Relaxed structures from a DFT study of MeOH adsorbed on bare C54-TiSi2(001)

They can include metastable forms and reference structures, such as a clean host or a free molecule. Learned potentials proposed many of the starting structures, and made any amorphous part.

A slab (1 C, 4 H, 1 O, 64 Si and 32 Ti atoms), relaxed in r2SCAN+rVV10 with the first 48 atoms held:
102
Lattice="12.5473 0 0 -1.763 12.492 0 0 0 23" pbc="T T F"
Si 4.962 0.254 5
Ti 2.242 0.781 5
Si 12.07 1.307 5
Si 9.447 1.816 5
Ti 6.727 2.342 5
Si 4.008 2.869 5
Si 1.384 3.377 5
Ti 11.212 3.904 5
Si 8.493 4.43 5
Si 5.869 4.939 5
Ti 3.15 5.465 5
Si 0.43 5.992 5
Si 10.354 6.5 5
Ti 7.635 7.027 5
Si 4.915 7.553 5
Si 2.292 8.062 5
Ti -0.428 8.588 5
Si 9.4 9.115 5
Si 6.776 9.623 5
Ti 4.057 10.15 5
Si 1.337 10.676 5
Si -1.286 11.184 5
Ti 8.542 11.711 5
Si 5.822 12.238 5
Ti 0 0 7.127
Si 9.828 0.527 7.127
Si 7.204 1.035 7.127
Ti 4.485 1.562 7.127
Si 1.765 2.088 7.127
Si 11.689 2.596 7.127
Ti 8.97 3.123 7.127
Si 6.25 3.65 7.127
Si 3.627 4.158 7.127
Ti 0.907 4.684 7.127
Si 10.735 5.211 7.127
Si 8.112 5.719 7.127
Ti 5.392 6.246 7.127
Si 2.673 6.773 7.127
Si 0.049 7.281 7.127
Ti 9.877 7.808 7.127
Si 7.157 8.334 7.127
Si 4.534 8.842 7.127
Ti 1.815 9.369 7.127
Si -0.905 9.896 7.127
Si 9.019 10.404 7.127
Ti 6.299 10.931 7.127
Si 3.58 11.457 7.127
Si 0.956 11.965 7.127
Ti 6.277 0.001 9.247
Ti 2.699 3.122 9.244
Ti 8.086 9.367 9.246
Si 3.535 0.579 9.289
Si 0.906 1.084 9.277
Si 8.065 2.055 9.26
Si 5.429 2.542 9.287
Si -0.03 3.687 9.327
Si 9.886 4.194 9.252
Ti 7.181 4.686 9.347
Si 4.483 5.185 9.259
Si 1.854 5.667 9.294
Ti -0.878 6.244 9.252
Si 8.934 6.825 9.29
Si 6.299 7.319 9.261
Ti 3.603 7.81 9.345
Si 0.905 8.302 9.266
Si 10.823 8.789 9.285
Si 5.352 9.947 9.289
Si 2.723 10.44 9.261
Ti 0.026 10.932 9.344
Si 9.885 11.419 9.257
Si 7.243 11.912 9.289
Ti 10.755 1.562 9.352
Si 11.248 0.008 11.379
Ti 8.587 0.728 11.381
Si 3.181 1.941 11.447
Si 10.198 3.082 11.363
Si 7.691 3.157 11.399
Ti 5.051 3.874 11.38
Ti 9.329 5.507 11.389
Si 6.655 6.213 11.393
Si 4.141 6.297 11.393
Ti 1.442 6.979 11.392
Ti 5.758 8.641 11.389
Si 3.072 9.33 11.395
Si 0.559 9.423 11.4
Ti 10.413 10.096 11.388
Ti 2.174 11.757 11.391
Si -0.53 12.419 11.389
Si 5.841 1.178 11.469
Ti 0.404 2.389 11.492
Si 2.323 4.325 11.456
Si -0.494 5.103 11.493
Si 11.223 7.459 11.452
Si 8.505 8.181 11.467
Si 7.673 10.539 11.473
Si 4.906 11.313 11.471
O 0.139 2.521 13.631
H -0.05 3.455 13.806
H 1.153 0.945 14.423
C 1.032 2.004 14.638
H 2.001 2.503 14.574
H 0.583 2.138 15.622

A slab (1 C, 4 H, 1 O, 64 Si and 32 Ti atoms), relaxed in r2SCAN+rVV10 with the first 48 atoms held:
102
Lattice="12.5473 0 0 -1.763 12.492 0 0 0 23" pbc="T T F"
Si 4.962 0.254 5
Ti 2.242 0.781 5
Si 12.07 1.307 5
Si 9.447 1.816 5
Ti 6.727 2.342 5
Si 4.008 2.869 5
Si 1.384 3.377 5
Ti 11.212 3.904 5
Si 8.493 4.43 5
Si 5.869 4.939 5
Ti 3.15 5.465 5
Si 0.43 5.992 5
Si 10.354 6.5 5
Ti 7.635 7.027 5
Si 4.915 7.553 5
Si 2.292 8.062 5
Ti -0.428 8.588 5
Si 9.4 9.115 5
Si 6.776 9.623 5
Ti 4.057 10.15 5
Si 1.337 10.676 5
Si -1.286 11.184 5
Ti 8.542 11.711 5
Si 5.822 12.238 5
Ti 0 0 7.127
Si 9.828 0.527 7.127
Si 7.204 1.035 7.127
Ti 4.485 1.562 7.127
Si 1.765 2.088 7.127
Si 11.689 2.596 7.127
Ti 8.97 3.123 7.127
Si 6.25 3.65 7.127
Si 3.627 4.158 7.127
Ti 0.907 4.684 7.127
Si 10.735 5.211 7.127
Si 8.112 5.719 7.127
Ti 5.392 6.246 7.127
Si 2.673 6.773 7.127
Si 0.049 7.281 7.127
Ti 9.877 7.808 7.127
Si 7.157 8.334 7.127
Si 4.534 8.842 7.127
Ti 1.815 9.369 7.127
Si -0.905 9.896 7.127
Si 9.019 10.404 7.127
Ti 6.299 10.931 7.127
Si 3.58 11.457 7.127
Si 0.956 11.965 7.127
Ti 6.27 0.001 9.248
Ti 11.663 6.246 9.247
Ti 8.089 9.37 9.247
Si 3.539 0.581 9.294
Si 0.908 1.063 9.259
Ti 10.757 1.561 9.348
Si 8.051 2.057 9.255
Si 5.423 2.561 9.326
Ti 2.694 3.124 9.251
Si -0.039 3.704 9.287
Si 9.875 4.192 9.261
Ti 7.184 4.686 9.342
Si 4.488 5.16 9.274
Si 1.857 5.667 9.289
Si 8.931 6.825 9.289
Si 6.296 7.312 9.263
Ti 3.604 7.809 9.338
Si 0.906 8.298 9.262
Si 10.823 8.79 9.29
Si 5.354 9.948 9.286
Si 2.723 10.436 9.265
Ti 0.026 10.929 9.348
Si 9.877 11.42 9.261
Si 7.242 11.914 9.29
Si 11.281 0.032 11.396
Ti 8.602 0.739 11.387
Ti 0.34 2.377 11.381
Si 10.23 3.083 11.398
Si 7.719 3.174 11.369
Ti 9.343 5.515 11.385
Si 6.677 6.213 11.394
Si 4.148 6.322 11.374
Ti 1.453 6.978 11.392
Ti 5.761 8.638 11.389
Si 3.071 9.316 11.398
Si 0.556 9.405 11.396
Ti 10.415 10.096 11.389
Ti 2.187 11.76 11.39
Si -0.514 12.445 11.394
Si 5.876 1.151 11.481
Si 3.07 1.924 11.469
Ti 5.003 3.867 11.506
Si 2.217 4.308 11.452
Si -0.457 5.066 11.468
Si 11.264 7.425 11.472
Si 8.493 8.194 11.472
Si 7.668 10.556 11.467
Si 4.948 11.281 11.451
O 4.976 3.757 13.661
H 4.281 3.11 13.85
H 6.769 4.417 14.356
H 6.539 2.656 14.498
C 6.058 3.631 14.601
H 5.678 3.772 15.613

A slab (1 C, 4 H, 1 O, 64 Si and 32 Ti atoms), relaxed in r2SCAN+rVV10 with the first 48 atoms held:
102
Lattice="12.5473 0 0 -1.763 12.492 0 0 0 23" pbc="T T F"
Si 4.962 0.254 5
Ti 2.242 0.781 5
Si 12.07 1.307 5
Si 9.447 1.816 5
Ti 6.727 2.342 5
Si 4.008 2.869 5
Si 1.384 3.377 5
Ti 11.212 3.904 5
Si 8.493 4.43 5
Si 5.869 4.939 5
Ti 3.15 5.465 5
Si 0.43 5.992 5
Si 10.354 6.5 5
Ti 7.635 7.027 5
Si 4.915 7.553 5
Si 2.292 8.062 5
Ti -0.428 8.588 5
Si 9.4 9.115 5
Si 6.776 9.623 5
Ti 4.057 10.15 5
Si 1.337 10.676 5
Si -1.286 11.184 5
Ti 8.542 11.711 5
Si 5.822 12.238 5
Ti 0 0 7.127
Si 9.828 0.527 7.127
Si 7.204 1.035 7.127
Ti 4.485 1.562 7.127
Si 1.765 2.088 7.127
Si 11.689 2.596 7.127
Ti 8.97 3.123 7.127
Si 6.25 3.65 7.127
Si 3.627 4.158 7.127
Ti 0.907 4.684 7.127
Si 10.735 5.211 7.127
Si 8.112 5.719 7.127
Ti 5.392 6.246 7.127
Si 2.673 6.773 7.127
Si 0.049 7.281 7.127
Ti 9.877 7.808 7.127
Si 7.157 8.334 7.127
Si 4.534 8.842 7.127
Ti 1.815 9.369 7.127
Si -0.905 9.896 7.127
Si 9.019 10.404 7.127
Ti 6.299 10.931 7.127
Si 3.58 11.457 7.127
Si 0.956 11.965 7.127
Ti 6.277 0.001 9.247
Ti -0.878 6.246 9.248
Ti 8.087 9.368 9.247
Si 3.536 0.579 9.289
Si 0.903 1.086 9.274
Ti 10.756 1.561 9.342
Si 8.065 2.054 9.261
Si 5.431 2.542 9.287
Ti 2.698 3.122 9.251
Si -0.031 3.686 9.326
Si 9.889 4.19 9.256
Ti 7.182 4.685 9.348
Si 4.484 5.183 9.259
Si 1.852 5.665 9.294
Si 8.934 6.824 9.29
Si 6.3 7.319 9.261
Ti 3.603 7.809 9.348
Si 0.906 8.302 9.265
Si 10.822 8.79 9.286
Si 5.353 9.948 9.29
Si 2.723 10.44 9.262
Ti 0.025 10.929 9.339
Si 9.88 11.426 9.262
Si 7.246 11.913 9.29
Si 11.262 0.033 11.394
Ti 8.596 0.731 11.385
Si 10.222 3.074 11.37
Si 7.71 3.163 11.398
Ti 5.053 3.87 11.381
Ti 9.336 5.507 11.387
Si 6.657 6.214 11.396
Si 4.142 6.292 11.394
Ti 1.441 6.978 11.39
Ti 5.762 8.643 11.389
Si 3.073 9.333 11.395
Si 0.559 9.422 11.398
Ti 10.415 10.101 11.389
Ti 2.176 11.76 11.392
Si -0.519 12.416 11.374
Si 5.848 1.181 11.468
Si 3.175 1.939 11.453
Ti 0.389 2.38 11.506
Si 2.324 4.322 11.469
Si -0.486 5.096 11.481
Si 11.227 7.457 11.451
Si 8.509 8.181 11.467
Si 7.683 10.543 11.472
Si 4.912 11.314 11.473
O 0.419 2.488 13.661
H 1.129 3.12 13.847
H 11.155 1.879 14.355
H 11.434 3.632 14.496
C 11.888 2.644 14.6
H -0.285 2.491 15.612

A slab (1 C, 4 H, 1 O, 64 Si and 32 Ti atoms), relaxed in r2SCAN+rVV10 with the first 48 atoms held:
102
Lattice="12.5473 0 0 -1.763 12.492 0 0 0 23" pbc="T T F"
Si 4.962 0.254 5
Ti 2.242 0.781 5
Si 12.07 1.307 5
Si 9.447 1.816 5
Ti 6.727 2.342 5
Si 4.008 2.869 5
Si 1.384 3.377 5
Ti 11.212 3.904 5
Si 8.493 4.43 5
Si 5.869 4.939 5
Ti 3.15 5.465 5
Si 0.43 5.992 5
Si 10.354 6.5 5
Ti 7.635 7.027 5
Si 4.915 7.553 5
Si 2.292 8.062 5
Ti -0.428 8.588 5
Si 9.4 9.115 5
Si 6.776 9.623 5
Ti 4.057 10.15 5
Si 1.337 10.676 5
Si -1.286 11.184 5
Ti 8.542 11.711 5
Si 5.822 12.238 5
Ti 0 0 7.127
Si 9.828 0.527 7.127
Si 7.204 1.035 7.127
Ti 4.485 1.562 7.127
Si 1.765 2.088 7.127
Si 11.689 2.596 7.127
Ti 8.97 3.123 7.127
Si 6.25 3.65 7.127
Si 3.627 4.158 7.127
Ti 0.907 4.684 7.127
Si 10.735 5.211 7.127
Si 8.112 5.719 7.127
Ti 5.392 6.246 7.127
Si 2.673 6.773 7.127
Si 0.049 7.281 7.127
Ti 9.877 7.808 7.127
Si 7.157 8.334 7.127
Si 4.534 8.842 7.127
Ti 1.815 9.369 7.127
Si -0.905 9.896 7.127
Si 9.019 10.404 7.127
Ti 6.299 10.931 7.127
Si 3.58 11.457 7.127
Si 0.956 11.965 7.127
Ti 2.693 3.123 9.247
Ti -0.88 6.248 9.247
Ti 8.085 9.37 9.245
Ti 6.271 0.002 9.252
Si 3.537 0.58 9.287
Si 0.905 1.07 9.261
Ti 10.762 1.562 9.342
Si 8.065 2.038 9.277
Si 5.436 2.545 9.29
Si -0.039 3.703 9.29
Si 9.873 4.192 9.259
Ti 7.182 4.686 9.336
Si 4.484 5.174 9.262
Si 1.854 5.667 9.289
Si 8.931 6.825 9.287
Si 6.303 7.31 9.265
Ti 3.604 7.806 9.349
Si 0.907 8.297 9.261
Si 10.819 8.792 9.291
Si 5.355 9.951 9.293
Si 2.723 10.432 9.259
Ti 0.025 10.929 9.348
Si 9.865 11.428 9.26
Si 7.237 11.929 9.323
Si 11.294 0.052 11.382
Ti 0.372 2.39 11.386
Si 10.259 3.094 11.384
Si 7.726 3.208 11.377
Ti 5.032 3.854 11.394
Ti 9.341 5.517 11.389
Si 6.654 6.189 11.399
Si 4.138 6.282 11.395
Ti 1.447 6.973 11.388
Ti 5.764 8.634 11.389
Si 3.064 9.324 11.394
Si 0.547 9.401 11.395
Ti 10.41 10.107 11.391
Ti 2.156 11.744 11.382
Si -0.504 12.451 11.395
Ti 8.584 0.747 11.503
Si 5.787 1.177 11.456
Si 3.118 1.946 11.47
Si 2.292 4.304 11.471
Si -0.474 5.073 11.473
Si 11.246 7.435 11.467
Si 8.515 8.166 11.453
Si 7.681 10.528 11.471
Si 4.9 11.289 11.464
O 8.511 0.686 13.659
H 7.61 0.382 13.843
H 9.956 1.915 14.391
C 8.929 1.656 14.635
H 8.305 2.55 14.574
H 8.882 1.216 15.631

A slab (1 C, 4 H, 1 O, 64 Si and 32 Ti atoms), relaxed in rev-vdW-DF2 with the first 48 atoms held:
102
Lattice="12.6175 0 0 -1.7729 12.5619 0 0 0 23.1288" pbc="T T F"
Si 4.99 0.255 5.028
Ti 2.255 0.785 5.028
Si 12.138 1.314 5.028
Si 9.5 1.826 5.028
Ti 6.765 2.355 5.028
Si 4.03 2.885 5.028
Si 1.392 3.396 5.028
Ti 11.275 3.926 5.028
Si 8.541 4.455 5.028
Si 5.902 4.967 5.028
Ti 3.168 5.496 5.028
Si 0.432 6.026 5.028
Si 10.412 6.536 5.028
Ti 7.678 7.066 5.028
Si 4.942 7.595 5.028
Si 2.305 8.107 5.028
Ti -0.43 8.636 5.028
Si 9.453 9.166 5.028
Si 6.814 9.677 5.028
Ti 4.08 10.207 5.028
Si 1.344 10.736 5.028
Si -1.293 11.247 5.028
Ti 8.59 11.777 5.028
Si 5.855 12.306 5.028
Ti 0 0 7.167
Si 9.883 0.53 7.167
Si 7.244 1.041 7.167
Ti 4.51 1.571 7.167
Si 1.775 2.1 7.167
Si 11.755 2.611 7.167
Ti 9.02 3.141 7.167
Si 6.285 3.67 7.167
Si 3.647 4.181 7.167
Ti 0.912 4.71 7.167
Si 10.795 5.24 7.167
Si 8.157 5.751 7.167
Ti 5.422 6.281 7.167
Si 2.688 6.811 7.167
Si 0.049 7.322 7.167
Ti 9.932 7.852 7.167
Si 7.197 8.381 7.167
Si 4.559 8.892 7.167
Ti 1.825 9.421 7.167
Si -0.91 9.951 7.167
Si 9.069 10.462 7.167
Ti 6.334 10.992 7.167
Si 3.6 11.521 7.167
Si 0.961 12.032 7.167
Ti 6.313 0 9.299
Si 3.561 0.577 9.338
Si 0.908 1.083 9.331
Si 8.113 2.074 9.312
Si 5.452 2.559 9.336
Ti 2.715 3.139 9.296
Si 9.936 4.213 9.305
Si 4.513 5.221 9.311
Si 1.855 5.704 9.342
Ti -0.884 6.281 9.305
Si 8.991 6.86 9.339
Si 6.331 7.354 9.313
Si 0.914 8.356 9.319
Si 10.876 8.842 9.333
Ti 8.131 9.42 9.299
Si 5.389 9.999 9.339
Si 2.735 10.492 9.313
Si 9.944 11.49 9.309
Si 7.277 11.982 9.338
Ti 10.816 1.571 9.397
Si -0.023 3.706 9.379
Ti 7.22 4.712 9.391
Ti 3.624 7.853 9.389
Ti 0.025 10.994 9.389
Si 11.307 0.027 11.445
Ti 8.629 0.742 11.434
Si 10.262 3.084 11.428
Ti 5.064 3.899 11.433
Ti 9.39 5.533 11.443
Ti 1.443 7.028 11.446
Ti 5.797 8.68 11.444
Ti 10.463 10.16 11.441
Ti 2.2 11.816 11.445
Si 5.866 1.193 11.533
Si 3.208 1.935 11.507
Ti 0.413 2.396 11.543
Si 7.726 3.196 11.463
Si 2.307 4.368 11.507
Si 6.699 6.228 11.459
Si 4.155 6.35 11.459
Si 11.273 7.515 11.515
Si 8.566 8.219 11.53
Si 3.097 9.361 11.46
Si 0.555 9.498 11.465
Si 7.692 10.612 11.532
Si 4.955 11.367 11.533
Si -0.52 12.473 11.458
Si -0.483 5.137 11.563
O 0.147 2.565 13.689
H -0.088 3.506 13.836
H 1.252 1.053 14.513
H 2.02 2.67 14.634
C 1.072 2.116 14.709
H 0.614 2.245 15.699

A slab (1 C, 4 H, 1 O, 64 Si and 32 Ti atoms), relaxed in vdW-DF2 with the first 48 atoms held:
102
Lattice="12.8861 0 0 -1.8106 12.8293 0 0 0 23.621" pbc="T T F"
Si 5.096 0.261 5.135
Ti 2.303 0.802 5.135
Si 12.396 1.342 5.135
Si 9.702 1.865 5.135
Ti 6.909 2.405 5.135
Si 4.116 2.946 5.135
Si 1.421 3.468 5.135
Ti 11.515 4.009 5.135
Si 8.722 4.55 5.135
Si 6.028 5.072 5.135
Ti 3.235 5.613 5.135
Si 0.442 6.154 5.135
Si 10.634 6.676 5.135
Ti 7.841 7.217 5.135
Si 5.048 7.757 5.135
Si 2.354 8.28 5.135
Ti -0.44 8.82 5.135
Si 9.654 9.361 5.135
Si 6.959 9.883 5.135
Ti 4.166 10.424 5.135
Si 1.373 10.964 5.135
Si -1.321 11.486 5.135
Ti 8.773 12.027 5.135
Si 5.979 12.568 5.135
Ti 0 0 7.319
Si 10.093 0.541 7.319
Si 7.399 1.063 7.319
Ti 4.606 1.604 7.319
Si 1.813 2.144 7.319
Si 12.005 2.666 7.319
Ti 9.212 3.207 7.319
Si 6.419 3.749 7.319
Si 3.725 4.27 7.319
Ti 0.931 4.811 7.319
Si 11.025 5.352 7.319
Si 8.331 5.873 7.319
Ti 5.538 6.415 7.319
Si 2.745 6.956 7.319
Si 0.05 7.478 7.319
Ti 10.144 8.019 7.319
Si 7.35 8.559 7.319
Si 4.656 9.081 7.319
Ti 1.864 9.622 7.319
Si -0.929 10.163 7.319
Si 9.262 10.685 7.319
Ti 6.469 11.226 7.319
Si 3.677 11.766 7.319
Si 0.982 12.288 7.319
Ti 2.784 3.22 9.447
Si 10.041 4.355 9.422
Si 3.589 0.643 9.481
Ti 10.994 1.632 9.534
Si 8.232 2.198 9.526
Si 5.623 2.631 9.511
Si 0.12 3.658 9.478
Si 4.585 5.401 9.475
Si 9.159 7.056 9.483
Si 6.484 7.432 9.503
Si 11.18 9.014 9.523
Si 5.618 10.164 9.504
Si 2.683 10.771 9.451
Si 10.227 11.733 9.46
Si 7.26 12.346 9.476
Si 0.879 1.021 9.567
Ti 7.39 4.803 9.578
Si 1.851 5.788 9.595
Ti -0.891 6.361 9.617
Ti 3.666 8.039 9.552
Si 0.907 8.575 9.577
Ti 8.29 9.658 9.564
Ti 0.046 11.198 9.572
Ti 4.588 12.805 9.611
Si 11.414 3.771 11.334
Si 4.046 10.318 11.425
Si 8.893 12.352 11.402
Ti 5.111 4.052 11.542
Ti 8.479 0.738 11.636
Ti 9.617 5.728 11.599
Si 4.156 6.534 11.64
Ti 6.083 8.785 11.607
Ti 10.608 10.387 11.619
Ti 2.137 12.199 11.606
Si 3.299 2.068 11.719
Si 6.695 6.246 11.689
Ti 1.332 7.082 11.698
Si 8.932 8.23 11.704
Si -0.745 12.566 11.693
Si 5.733 1.554 11.785
Ti 0.666 2.366 11.765
Si 8.806 3.275 11.755
Si 2.432 4.438 11.783
Si 11.451 7.946 11.782
Si 1.381 9.708 11.755
Si 8.064 10.294 12.489
Si -0.793 5.825 12.571
Si 4.601 12.343 12.696
O 0.197 2.462 13.914
H -0.18 3.336 14.13
H 1.316 0.978 14.8
C 1.052 2.006 15.03
H 1.947 2.627 15.085
H 0.479 2.056 15.954

A slab (1 C, 4 H, 1 O, 64 Si and 32 Ti atoms), relaxed in optB88-vdW with the first 48 atoms held:
102
Lattice="12.6778 0 0 -1.7814 12.6219 0 0 0 23.2392" pbc="T T F"
Si 5.014 0.257 5.052
Ti 2.265 0.789 5.052
Si 12.195 1.321 5.052
Si 9.545 1.835 5.052
Ti 6.797 2.366 5.052
Si 4.05 2.899 5.052
Si 1.398 3.412 5.052
Ti 11.329 3.945 5.052
Si 8.581 4.476 5.052
Si 5.93 4.99 5.052
Ti 3.183 5.522 5.052
Si 0.434 6.054 5.052
Si 10.462 6.568 5.052
Ti 7.714 7.1 5.052
Si 4.966 7.632 5.052
Si 2.316 8.146 5.052
Ti -0.433 8.677 5.052
Si 9.498 9.21 5.052
Si 6.847 9.723 5.052
Ti 4.099 10.256 5.052
Si 1.351 10.787 5.052
Si -1.299 11.3 5.052
Ti 8.631 11.833 5.052
Si 5.883 12.365 5.052
Ti 0 0 7.201
Si 9.93 0.532 7.201
Si 7.279 1.046 7.201
Ti 4.532 1.578 7.201
Si 1.783 2.11 7.201
Si 11.811 2.623 7.201
Ti 9.063 3.156 7.201
Si 6.315 3.688 7.201
Si 3.665 4.201 7.201
Ti 0.916 4.733 7.201
Si 10.847 5.265 7.201
Si 8.196 5.779 7.201
Ti 5.448 6.311 7.201
Si 2.701 6.843 7.201
Si 0.049 7.357 7.201
Ti 9.98 7.889 7.201
Si 7.231 8.421 7.201
Si 4.581 8.934 7.201
Ti 1.834 9.466 7.201
Si -0.914 9.999 7.201
Si 9.113 10.512 7.201
Ti 6.364 11.045 7.201
Si 3.617 11.576 7.201
Si 0.966 12.089 7.201
Ti 6.327 0.005 9.338
Si 8.132 2.132 9.335
Ti 2.723 3.151 9.329
Si 10.027 4.173 9.335
Si 4.554 5.225 9.346
Ti -0.864 6.295 9.324
Si 9.043 6.866 9.342
Si 2.748 10.53 9.333
Si 10.086 11.512 9.334
Si 7.186 12.134 9.327
Si 3.554 0.592 9.358
Si 0.901 1.087 9.408
Ti 10.881 1.566 9.407
Si 5.463 2.562 9.352
Si -0.003 3.703 9.419
Ti 7.255 4.748 9.406
Si 1.881 5.723 9.38
Si 6.381 7.381 9.374
Ti 3.659 7.874 9.435
Si 0.936 8.395 9.358
Si 10.944 8.85 9.376
Si 5.436 10.068 9.438
Ti 0.027 11.039 9.443
Ti 8.175 9.48 9.472
Si 8.712 12.014 11.236
Ti 5.123 3.859 11.444
Ti 9.527 5.486 11.434
Ti 2.099 11.838 11.425
Ti 8.423 0.832 11.47
Si 3.219 1.874 11.525
Si 10.351 2.993 11.457
Si 7.848 3.344 11.476
Si 6.739 6.224 11.526
Si 4.168 6.286 11.516
Ti 1.476 7.056 11.47
Ti 5.779 8.682 11.497
Si 0.621 9.521 11.51
Si 3.151 9.468 11.493
Ti 10.529 10.155 11.506
Si -0.83 12.494 11.506
Si 5.685 1.126 11.577
Ti 0.542 2.478 11.622
Si 2.374 4.388 11.567
Si -0.447 5.141 11.573
Si 11.431 7.528 11.565
Si 8.898 7.956 11.554
Si 4.867 11.455 11.684
Si 7.913 9.965 12.243
O 0.189 2.558 13.749
H -0.095 3.47 13.957
H 1.266 1.008 14.529
C 1.071 2.051 14.786
H 2.01 2.617 14.793
H 0.563 2.115 15.754

A slab (1 C, 4 H, 1 O, 64 Si and 32 Ti atoms), relaxed in RPBE with the first 48 atoms held:
102
Lattice="12.7079 0 0 -1.7856 12.6519 0 0 0 23.2944" pbc="T T F"
Si 5.026 0.257 5.064
Ti 2.271 0.791 5.064
Si 12.225 1.324 5.064
Si 9.568 1.839 5.064
Ti 6.813 2.372 5.064
Si 4.059 2.906 5.064
Si 1.402 3.42 5.064
Ti 11.355 3.954 5.064
Si 8.602 4.487 5.064
Si 5.944 5.002 5.064
Ti 3.19 5.535 5.064
Si 0.435 6.069 5.064
Si 10.486 6.583 5.064
Ti 7.733 7.117 5.064
Si 4.978 7.65 5.064
Si 2.321 8.165 5.064
Ti -0.433 8.698 5.064
Si 9.52 9.232 5.064
Si 6.863 9.746 5.064
Ti 4.109 10.28 5.064
Si 1.354 10.813 5.064
Si -1.302 11.327 5.064
Ti 8.651 11.861 5.064
Si 5.896 12.395 5.064
Ti 0 0 7.218
Si 9.954 0.534 7.218
Si 7.296 1.048 7.218
Ti 4.542 1.582 7.218
Si 1.788 2.115 7.218
Si 11.839 2.629 7.218
Ti 9.085 3.163 7.218
Si 6.33 3.697 7.218
Si 3.673 4.211 7.218
Ti 0.919 4.744 7.218
Si 10.872 5.278 7.218
Si 8.216 5.792 7.218
Ti 5.461 6.326 7.218
Si 2.707 6.86 7.218
Si 0.05 7.374 7.218
Ti 10.003 7.908 7.218
Si 7.249 8.441 7.218
Si 4.592 8.955 7.218
Ti 1.838 9.489 7.218
Si -0.917 10.023 7.218
Si 9.134 10.537 7.218
Ti 6.38 11.071 7.218
Si 3.626 11.604 7.218
Si 0.968 12.118 7.218
Ti 6.358 0 9.361
Si 3.581 0.583 9.407
Si 0.917 1.096 9.402
Si 8.169 2.086 9.377
Si 5.497 2.575 9.406
Ti 2.736 3.162 9.36
Si 10.013 4.244 9.369
Si 4.543 5.256 9.377
Si 1.874 5.744 9.411
Ti -0.889 6.325 9.367
Si 9.05 6.91 9.41
Si 6.379 7.408 9.379
Si 0.917 8.415 9.384
Si 10.959 8.903 9.404
Ti 8.189 9.487 9.361
Si 5.423 10.072 9.409
Si 2.758 10.569 9.379
Si 10.012 11.57 9.374
Si 7.334 12.067 9.408
Ti 10.893 1.582 9.463
Si -0.028 3.732 9.458
Ti 7.273 4.745 9.458
Ti 3.65 7.91 9.456
Ti 0.025 11.074 9.455
Si 11.384 0.016 11.518
Ti 8.687 0.746 11.519
Si 10.333 3.112 11.502
Si 7.782 3.208 11.536
Ti 5.099 3.925 11.517
Ti 9.462 5.573 11.527
Si 6.747 6.282 11.533
Si 4.186 6.385 11.534
Ti 1.451 7.08 11.529
Ti 5.842 8.744 11.529
Si 3.119 9.438 11.533
Si 0.561 9.557 11.537
Ti 10.534 10.23 11.525
Ti 2.22 11.902 11.529
Si -0.529 12.57 11.53
Si 5.905 1.204 11.606
Si 3.239 1.942 11.58
Si 2.316 4.405 11.579
Si -0.48 5.168 11.636
Si 11.352 7.567 11.59
Si 8.631 8.274 11.603
Si 7.743 10.69 11.607
Si 4.995 11.446 11.606
Ti 0.425 2.415 11.652
O 0.122 2.603 13.873
H -0.117 3.543 13.985
H 1.222 1.137 14.8
H 1.949 2.772 14.917
C 1.011 2.2 14.953
H 0.503 2.344 15.918

The free adsorbate (1 C, 4 H and 1 O atoms), relaxed in optB88-vdW:
6
pbc="F F F"
C -0.364 0.028 -0.024
O 0.949 -0.426 -0.361
H -0.655 -0.27 0.994
H -0.461 1.12 -0.119
H -1.048 -0.444 -0.734
H 1.58 -0.008 0.243

A slab (64 Si and 32 Ti atoms), relaxed in vdW-DF2 with the first 48 atoms held:
96
Lattice="12.8861 0 0 -1.8106 12.8293 0 0 0 23.621" pbc="T T F"
Si 5.096 0.261 5.135
Ti 2.303 0.802 5.135
Si 12.396 1.342 5.135
Si 9.702 1.865 5.135
Ti 6.909 2.405 5.135
Si 4.116 2.946 5.135
Si 1.421 3.468 5.135
Ti 11.515 4.009 5.135
Si 8.722 4.55 5.135
Si 6.028 5.072 5.135
Ti 3.235 5.613 5.135
Si 0.442 6.154 5.135
Si 10.634 6.676 5.135
Ti 7.841 7.217 5.135
Si 5.048 7.757 5.135
Si 2.354 8.28 5.135
Ti -0.44 8.82 5.135
Si 9.654 9.361 5.135
Si 6.959 9.883 5.135
Ti 4.166 10.424 5.135
Si 1.373 10.964 5.135
Si -1.321 11.486 5.135
Ti 8.773 12.027 5.135
Si 5.979 12.568 5.135
Ti 0 0 7.319
Si 10.093 0.541 7.319
Si 7.399 1.063 7.319
Ti 4.606 1.604 7.319
Si 1.813 2.144 7.319
Si 12.005 2.666 7.319
Ti 9.212 3.207 7.319
Si 6.419 3.749 7.319
Si 3.725 4.27 7.319
Ti 0.931 4.811 7.319
Si 11.025 5.352 7.319
Si 8.331 5.873 7.319
Ti 5.538 6.415 7.319
Si 2.745 6.956 7.319
Si 0.05 7.478 7.319
Ti 10.144 8.019 7.319
Si 7.35 8.559 7.319
Si 4.656 9.081 7.319
Ti 1.864 9.622 7.319
Si -0.929 10.163 7.319
Si 9.262 10.685 7.319
Ti 6.469 11.226 7.319
Si 3.677 11.766 7.319
Si 0.982 12.288 7.319
Si 3.62 0.588 9.39
Si 0.895 0.977 9.545
Ti 11.01 1.616 9.535
Si 8.231 2.193 9.525
Si 5.619 2.66 9.511
Ti 2.789 3.203 9.543
Si 0.112 3.663 9.486
Si 10.101 4.313 9.45
Si 4.589 5.415 9.492
Si 9.174 7.046 9.48
Si 6.48 7.45 9.496
Si 11.178 9.011 9.53
Si 5.602 10.178 9.5
Si 2.653 10.796 9.458
Si 10.21 11.731 9.467
Si 7.227 12.344 9.474
Ti 7.418 4.812 9.564
Si 1.872 5.8 9.562
Ti -0.886 6.368 9.605
Ti 3.666 8.056 9.561
Si 0.901 8.595 9.572
Ti 8.28 9.658 9.57
Ti 0.021 11.184 9.554
Ti 4.565 12.818 9.593
Si 4.022 10.416 11.429
Si 8.811 12.306 11.382
Si 11.45 3.652 11.458
Ti 8.414 0.732 11.646
Ti 0.833 2.323 11.638
Ti 5.211 4.108 11.562
Ti 9.66 5.693 11.587
Si 4.223 6.578 11.65
Ti 6.034 8.813 11.599
Ti 10.56 10.365 11.633
Ti 1.967 12.327 11.586
Si 5.649 1.581 11.72
Si 6.791 6.309 11.673
Ti 1.344 7.116 11.678
Si 8.882 8.182 11.692
Si 1.465 9.757 11.742
Si -0.814 12.51 11.734
Si 8.825 3.249 11.762
Si 2.479 4.661 11.819
Si 11.428 7.937 11.796
Si 3.315 2.483 12.255
Si -0.745 5.82 12.503
Si 8.034 10.255 12.507
Si 4.481 12.41 12.735
